Relaxed structures from a DFT study of N on O's site in amorphous In-Ga oxide (In:Ga = 1:1)

They can include metastable forms and reference structures, such as a clean host or a free molecule. Learned potentials proposed many of the starting structures, and made any amorphous part.

A periodic cell (Ga36In36NO107, charge -1), relaxed in HSE06:
180
Lattice="13.2129 0 0 0 13.2129 0 0 0 13.2129" pbc="T T T"
O 11.822 11.55 0.053
O 5.785 0.2 0.172
O 13.077 3.219 0.168
O 2.806 7.877 0.171
In 8.234 8.378 0.194
O 1.977 10.95 0.166
O 8.889 12.108 0.191
Ga 12.961 5.046 0.284
In 4.681 2.095 0.478
O 6.308 3.612 0.546
O 2.752 0.904 0.597
Ga 12.63 13.162 0.573
O 10.092 7.534 0.712
O 11.155 1.109 0.802
Ga 2.837 6.199 0.908
In 13.072 10.133 1.07
O 6.737 7.219 1.153
In 9.962 5.585 1.253
In 3.071 9.561 1.332
O 1.214 5.592 1.427
Ga 2.357 12.461 1.478
O 3.501 3.478 1.64
Ga 6.707 0.197 1.748
O 8.229 1.354 1.741
O 4.471 6 1.834
O 8.853 9.643 1.822
In 11.873 2.767 1.944
O 11.772 4.836 1.877
Ga 8.916 11.463 1.876
O 0.493 12.153 1.893
O 0.141 1.344 2.092
In 1.965 2.301 2.247
O 3.732 11.443 2.18
In 7.301 3.251 2.374
O 8.356 5.021 2.383
O 1.266 9.253 2.415
O 5.569 1.445 2.523
Ga 5.553 7.42 2.546
O 4.515 8.876 2.646
O 11.749 9.631 2.801
O 7.306 12.015 2.759
O 10.163 12.408 2.914
Ga 10.006 8.889 3.071
Ga 4.128 4.346 3.191
Ga 1.038 5.282 3.24
O 2.482 0.436 3.271
O 0.637 3.518 3.523
O 9.922 7.121 3.486
In 9.286 0.953 3.66
O 10.827 2.346 3.698
O 5.888 4.181 3.67
In 0.452 0.259 3.812
In 4.713 10.638 3.792
O 2.807 5.482 3.869
O 13.178 6.518 3.942
In 8.156 6.092 4.113
In 4.375 0.949 4.175
O 8.248 2.731 4.239
O 6.372 7.124 4.168
In 0.455 8.571 4.163
In 11.221 11.135 4.214
O 3.422 2.811 4.273
N 9.49 10.094 4.569
O 6.391 9.829 4.676
In 11.368 6.306 4.905
In 7.708 11.414 4.926
O 12.82 12.059 4.975
O 5.147 12.445 5.013
Ga 10.31 3.317 5.228
O 9.609 5.077 5.2
O 2.206 7.659 5.244
O 8.557 0.008 5.382
O 11.952 8.355 5.375
O 0.173 1.452 5.522
Ga 0.296 3.275 5.46
In 6.723 3.397 5.458
O 3.656 10.356 5.531
O 11.956 4.282 5.631
Ga 6.516 8.305 5.663
Ga 2.704 5.939 5.77
O 0.94 9.942 5.92
O 5.155 2.092 6.05
O 8.329 7.815 6.041
Ga 3.539 3.203 6.108
O 1.801 4.196 6.063
Ga 2.563 9.125 6.248
O 4.365 4.929 6.262
O 7.178 5.288 6.291
Ga 9.24 9.444 6.305
Ga 0.757 11.662 6.445
O 10.366 1.893 6.476
Ga 4.206 11.834 6.605
O 2.385 12.577 6.677
O 7.869 10.521 6.879
O 7.55 2.252 7.018
Ga 8.928 0.698 7.141
O 5.476 7.683 7.083
O 11.106 6.615 7.165
Ga 11.924 8.318 7.209
In 12.162 1.094 7.331
Ga 5.672 5.835 7.257
In 8.985 6.205 7.256
Ga 5.976 1.235 7.636
O 2.448 6.131 7.616
O 10.605 9.606 7.552
O 2.928 2.477 7.734
O 13.095 3.054 7.699
O 4.515 0.124 7.817
O 13.033 12.431 7.782
O 9.678 4.384 7.901
O 5.03 10.728 7.854
O 10.287 12.784 7.885
In 11.727 4.617 8.033
O 2.907 8.74 7.987
Ga 2.753 0.639 8.065
O 7.303 13.132 8.082
In 1.699 4.163 8.335
O 0.068 8.553 8.348
Ga 1.539 7.415 8.523
Ga 4.63 9.092 8.603
In 8.045 3.429 8.681
In 6.936 11.099 8.706
Ga 10.373 11.132 8.683
O 0.238 5.651 8.839
O 6.251 5.022 8.871
O 9.032 1.639 9.1
O 8.289 6.997 9.056
O 6.162 2.199 9.332
O 1.868 0.337 9.599
O 12.164 1.086 9.615
O 6.279 9.161 9.588
O 8.841 10.594 9.569
O 3.158 4.674 9.891
In 0.069 12.465 9.917
Ga 10.433 1.129 10.107
In 4.958 3.693 10.15
O 11.61 11.027 10.101
In 7.523 0.619 10.259
O 11.694 4.384 10.268
Ga 7.518 5.877 10.355
O 1.456 7.552 10.368
In 8.402 8.69 10.37
O 3.85 9.198 10.431
O 1.095 10.74 10.439
O 8.614 4.302 10.55
In 13.039 9.133 10.518
Ga 12.831 5.906 10.595
O 11.786 7.434 10.612
O 6.458 12.161 10.629
O 1.412 2.808 10.888
O 9.591 13.053 11.09
In 3.178 7.328 11.385
Ga 5.604 9.15 11.442
O 3.723 12.67 11.439
In 12.727 2.363 11.495
Ga 2.358 4.241 11.54
Ga 10.298 4.272 11.509
O 6.306 4.726 11.465
In 2.848 10.8 11.452
In 2.403 1.032 11.576
O 10.621 2.345 11.557
O 8.113 6.944 11.716
O 5.215 7.33 11.72
O 3.931 2.655 11.781
O 9.942 9.152 11.827
O 0.825 5.363 11.904
In 10.242 11.194 11.917
O 7.752 1.801 11.972
O 7.292 9.558 12.039
O 0.279 0.417 12.106
Ga 5.373 12.15 12.105
Ga 7.606 3.588 12.296
Ga 11.167 7.777 12.398
O 3.462 5.391 12.552
O 11.402 5.681 12.555
O 4.753 10.447 12.559
O 12.704 8.81 12.69
In 9.364 0.942 13.047
O 9.21 4.12 13.079
In 5.678 5.845 13.15
